Relaxed structures: OsO2Cl2

One point defect at a time was put into a sheet of OsO2Cl2: Cl-on-Os antisite; Os-on-Cl antisite. The perfect cell has 20 atoms. Its lattice was held, and the atoms relaxed.

A sheet of OsO2Cl2, relaxed in r2SCAN:
20
Lattice="-7.3886 0 0 0 -7.3886 0 0 0 17.7219" pbc="T T F"
Cl -3.694 -3.694 6.541
Cl 0 -3.694 6.541
Cl -3.694 0 6.541
Cl 0 0 6.541
O -3.694 -5.541 8.861
O 0 -5.541 8.861
O -5.541 -3.694 8.861
Os -3.694 -3.694 8.861
O -1.847 -3.694 8.861
Os 0 -3.694 8.861
O -3.694 -1.847 8.861
O 0 -1.847 8.861
O -5.541 0 8.861
Os -3.694 0 8.861
O -1.847 0 8.861
Os 0 0 8.861
Cl -3.694 -3.694 11.181
Cl 0 -3.694 11.181
Cl -3.694 0 11.181
Cl 0 0 11.181

A sheet of OsO2Cl2, relaxed in r2SCAN+SOC:
20
Lattice="-7.398 0 0 0 -7.398 0 0 0 17.7219" pbc="T T F"
Cl -3.699 -3.699 6.543
Cl 0 -3.699 6.543
Cl -3.699 0 6.543
Cl 0 0 6.543
O -3.699 -5.549 8.861
O 0 -5.549 8.861
O -5.549 -3.699 8.861
Os -3.699 -3.699 8.861
O -1.85 -3.699 8.861
Os 0 -3.699 8.861
O -3.699 -1.85 8.861
O 0 -1.85 8.861
O -5.549 0 8.861
Os -3.699 0 8.861
O -1.85 0 8.861
Os 0 0 8.861
Cl -3.699 -3.699 11.179
Cl 0 -3.699 11.179
Cl -3.699 0 11.179
Cl 0 0 11.179

A neutral Cl-on-Os antisite in a sheet of OsO2Cl2, 20-atom cell, relaxed in r2SCAN:
20
Lattice="-7.3886 0 0 0 -7.3886 0 0 0 17.7219" pbc="T T F"
Cl -3.694 -3.694 6.536
Cl 0 -3.694 6.541
Cl -3.694 0 6.541
Cl 0 0 6.627
O -3.694 -5.524 8.861
O 0 -5.473 8.861
O -5.524 -3.694 8.861
Os -3.694 -3.694 8.861
O -1.865 -3.694 8.861
Os 0 -3.694 8.861
O -3.694 -1.865 8.861
O 0 -1.915 8.861
O -5.473 0 8.861
Os -3.694 0 8.861
O -1.915 0 8.861
Cl 0 0 8.861
Cl 0 0 11.095
Cl -3.694 -3.694 11.186
Cl 0 -3.694 11.181
Cl -3.694 0 11.181

A neutral Cl-on-Os antisite in a sheet of OsO2Cl2, 20-atom cell, relaxed in PBEsol:
20
Lattice="-7.3856 0 0 0 -7.3856 0 0 0 17.7219" pbc="T T F"
Cl -3.693 -3.693 6.543
Cl 0 -3.693 6.548
Cl -3.693 0 6.548
Cl 0 0 6.643
O -3.693 -5.527 8.861
O 0 -5.48 8.861
O -5.527 -3.693 8.861
Os -3.693 -3.693 8.861
O -1.859 -3.693 8.861
Os 0 -3.693 8.861
O -3.693 -1.859 8.861
O 0 -1.905 8.861
O -5.48 0 8.861
Os -3.693 0 8.861
O -1.905 0 8.861
Cl 0 0 8.861
Cl 0 0 11.079
Cl -3.693 -3.693 11.179
Cl 0 -3.693 11.174
Cl -3.693 0 11.174

A neutral Cl-on-Os antisite in a sheet of OsO2Cl2, 20-atom cell, relaxed in r2SCAN+SOC:
20
Lattice="-7.398 0 0 0 -7.398 0 0 0 17.7219" pbc="T T F"
Cl -3.699 -3.699 6.539
Cl 0 -3.699 6.542
Cl -3.699 0 6.542
Cl 0 0 6.625
O -3.699 -5.533 8.861
O 0 -5.483 8.861
O -5.533 -3.699 8.861
Os -3.699 -3.699 8.861
O -1.865 -3.699 8.861
Os 0 -3.699 8.861
O -3.699 -1.865 8.861
O 0 -1.915 8.861
O -5.483 0 8.861
Os -3.699 0 8.861
O -1.915 0 8.861
Cl 0 0 8.861
Cl 0 0 11.097
Cl -3.699 -3.699 11.183
Cl 0 -3.699 11.179
Cl -3.699 0 11.179

A neutral Os-on-Cl antisite in a sheet of OsO2Cl2, 20-atom cell, relaxed in r2SCAN:
20
Lattice="-7.3886 0 0 0 -7.3886 0 0 0 17.7219" pbc="T T F"
Cl -5.264 -6.983 5.669
Cl -1.786 -0.76 5.669
Os -7.219 -0.178 6.411
Cl -3.525 -3.872 6.683
Os -7.219 -0.178 8.689
O -7.328 -5.663 8.871
O -7.11 -2.082 8.871
O -1.753 -0.281 8.855
O -5.297 -0.076 8.855
O -3.416 -5.702 9.063
O -5.376 -3.984 9.05
Os -3.525 -3.872 9.051
O -1.673 -3.761 9.051
O -3.634 -2.042 9.063
Os -7.219 -3.872 9.21
Os -3.525 -0.178 9.197
Cl -7.219 -0.178 11.116
Cl -7.219 -3.872 11.416
Cl -3.525 -3.873 11.392
Cl -3.525 -0.178 11.397

A neutral Os-on-Cl antisite in a sheet of OsO2Cl2, 20-atom cell, relaxed in PBEsol:
20
Lattice="-7.3856 0 0 0 -7.3856 0 0 0 17.7219" pbc="T T F"
Cl -5.258 -6.938 5.757
Cl -1.78 -0.811 5.753
Os -7.213 -0.182 6.434
Cl -3.519 -3.869 6.645
Os -7.217 -0.176 8.734
O -7.246 -5.675 8.893
O -7.188 -2.065 8.893
O -5.317 -0.156 8.883
O -1.73 -0.197 8.879
O -3.499 -5.714 9.015
O -5.382 -3.896 9.006
Os -3.522 -3.869 8.994
O -1.667 -3.844 9.021
O -3.547 -2.025 9.016
Os -7.216 -3.87 9.201
Os -3.524 -0.177 9.183
Cl -7.218 -0.179 11.147
Cl -3.543 -3.871 11.331
Cl -7.214 -3.873 11.408
Cl -3.519 -0.177 11.385

A neutral Os-on-Cl antisite in a sheet of OsO2Cl2, 20-atom cell, relaxed in r2SCAN+SOC:
20
Lattice="-7.398 0 0 0 -7.398 0 0 0 17.7219" pbc="T T F"
Cl -5.238 -7.063 5.717
Cl -1.833 -0.679 5.726
Os -7.232 -0.178 6.418
Cl -3.529 -3.878 6.644
Os -7.228 -0.179 8.727
O -7.28 -5.685 8.886
O -7.175 -2.071 8.886
O -1.739 -0.227 8.884
O -5.318 -0.131 8.88
O -3.478 -5.721 9.027
O -5.387 -3.93 9.024
Os -3.528 -3.878 9.006
O -1.669 -3.826 9.023
O -3.579 -2.035 9.026
Os -7.227 -3.878 9.202
Os -3.529 -0.179 9.193
Cl -7.226 -0.179 11.149
Cl -3.527 -3.877 11.346
Cl -7.228 -3.877 11.415
Cl -3.532 -0.179 11.4
